Relaxed point defects in CoGaAl (Pmmm)

Each is one defect in a periodic cell, named by the atoms that it adds and removes. Nearby atoms may have rearranged, and its site needn't be the most stable one. Unless it was free, the lattice is the bulk crystal's, which may come from another functional.

One Co vacancy (Al16Co15Ga16), relaxed in r2SCAN:
47
Lattice="5.2655 8.1245 0 5.2655 -8.1245 0 -5.2655 0 -8.1881" pbc="T T T"
Al -3.939 0 -6.172
Al 3.939 0 -6.172
Al 1.317 -4.094 -6.147
Al 3.948 -4.031 -6.147
Al -1.314 0 -6.13
Al 1.314 0 -6.13
Al 3.948 4.031 -6.147
Al 1.317 4.094 -6.147
Ga 1.318 -6.095 -4.1
Ga 3.947 -6.095 -4.088
Co 0 -4.062 -4.094
Co 2.633 -4.062 -4.094
Ga 1.318 -2.03 -4.088
Ga 3.947 -2.03 -4.1
Co -2.633 0 -4.094
Co 0 0 -4.062
Co 2.633 0 -4.094
Co 5.266 0 -4.126
Ga 1.318 2.03 -4.088
Ga 3.947 2.03 -4.1
Co 0 4.062 -4.094
Co 2.633 4.062 -4.094
Ga 1.318 6.095 -4.1
Ga 3.947 6.095 -4.088
Al 3.952 0 -2.058
Al 6.579 0 -2.058
Al 3.948 -4.094 -2.042
Al 1.317 -4.031 -2.042
Al 1.326 0 -2.017
Al 9.205 0 -2.017
Al 1.317 4.031 -2.042
Al 3.948 4.094 -2.042
Co 2.633 -4.062 0
Co 5.266 -4.088 0
Ga 1.301 -1.983 0
Ga 3.947 -2.046 0
Ga 6.584 -2.046 0
Ga 9.231 -1.983 0
Co 2.625 0 0
Co 5.266 0 0
Co 7.906 0 0
Ga 1.301 1.983 0
Ga 3.947 2.046 0
Ga 6.584 2.046 0
Ga 9.231 1.983 0
Co 2.633 4.062 0
Co 5.266 4.088 0

One Ga vacancy (Al16Co16Ga15), relaxed in r2SCAN:
47
Lattice="5.2655 8.1245 0 5.2655 -8.1245 0 -5.2655 0 -8.1881" pbc="T T T"
Al 1.316 -8.012 -6.207
Al 1.316 -4.175 -6.207
Al -1.309 -4.065 -6.155
Al -1.324 0.003 -6.155
Al 1.316 0.03 -6.151
Al 3.957 0.003 -6.155
Al 1.316 4.033 -6.151
Al -1.324 4.059 -6.155
Co 2.628 -8.12 -4.096
Co 0.005 -4.067 -4.096
Co 2.628 -4.067 -4.096
Ga -1.316 -2.031 -4.094
Ga 1.316 -2.031 -4.094
Ga 3.949 -2.031 -4.094
Co 0.005 0.004 -4.092
Co 2.628 0.004 -4.092
Co 5.27 0.004 -4.096
Ga -1.316 2.031 -4.094
Ga 1.316 2.031 -4.106
Ga 3.949 2.031 -4.094
Ga 6.582 2.031 -4.082
Co 0.005 4.058 -4.092
Co 2.628 4.058 -4.092
Ga 1.316 6.093 -4.094
Al 3.957 -8.121 -2.033
Al 3.957 -4.065 -2.033
Al 3.942 0.003 -2.033
Al 6.582 0.03 -2.037
Al 1.316 0.112 -1.981
Al 1.316 3.95 -1.981
Al 6.582 4.033 -2.037
Al 3.942 4.059 -2.033
Ga 4.216 -6.093 0
Co 5.251 -3.971 0
Co 7.913 -3.971 0
Ga 3.949 -2.031 0
Ga 6.582 -1.996 0
Co 2.648 -0.092 0
Co 5.265 0.032 0
Co 7.899 0.032 0
Ga 3.683 2.031 0
Ga 6.582 2.031 0
Co 5.265 4.03 0
Co 7.899 4.03 0
Ga 3.949 6.093 0
Ga 6.582 6.058 0
Co 5.251 8.033 0

One Al vacancy (Al15Co16Ga16), relaxed in r2SCAN:
47
Lattice="5.2655 8.1245 0 5.2655 -8.1245 0 -5.2655 0 -8.1881" pbc="T T T"
Co 0.005 -4.062 -8.183
Co 2.627 -4.062 -8.183
Ga 1.316 -2.026 -8.17
Co 0 0 -8.161
Co 2.633 0 -8.161
Ga 1.316 2.026 -8.17
Co 0.005 4.062 -8.183
Co 2.627 4.062 -8.183
Ga 1.316 -6.151 -8.073
Ga 1.316 6.151 -8.073
Al -1.316 -4.062 -6.141
Al 1.316 -4.042 -6.141
Al -1.492 0 -6.141
Al 1.316 0 -6.141
Al 4.125 0 -6.141
Al 1.316 4.042 -6.141
Al -1.316 4.062 -6.141
Ga 1.316 -6.151 -4.209
Ga 1.316 6.151 -4.209
Ga 3.936 -6.101 -4.093
Co 0.005 -4.062 -4.099
Co 2.627 -4.062 -4.099
Ga 1.316 -2.026 -4.112
Ga 3.962 -2.023 -4.093
Co 0 0 -4.121
Co 2.633 0 -4.121
Ga 1.316 2.026 -4.112
Ga 3.962 2.023 -4.093
Co 0.005 4.062 -4.099
Co 2.627 4.062 -4.099
Ga 3.936 6.101 -4.093
Co 5.251 0 -4.008
Co 7.913 0 -4.008
Al 1.316 0 -2.08
Al 1.316 -4.062 -2.047
Al 3.949 -4.062 -2.047
Al -1.316 0 -2.047
Al 3.949 0 -2.047
Al 6.582 0 -2.014
Al 1.316 4.062 -2.047
Al 3.949 4.062 -2.047
Co -0.014 0 -0.087
Co 2.647 0 -0.087
Ga 3.962 -6.101 -0.001
Ga 3.936 -2.023 -0.001
Ga 3.936 2.023 -0.001
Ga 3.962 6.101 -0.001
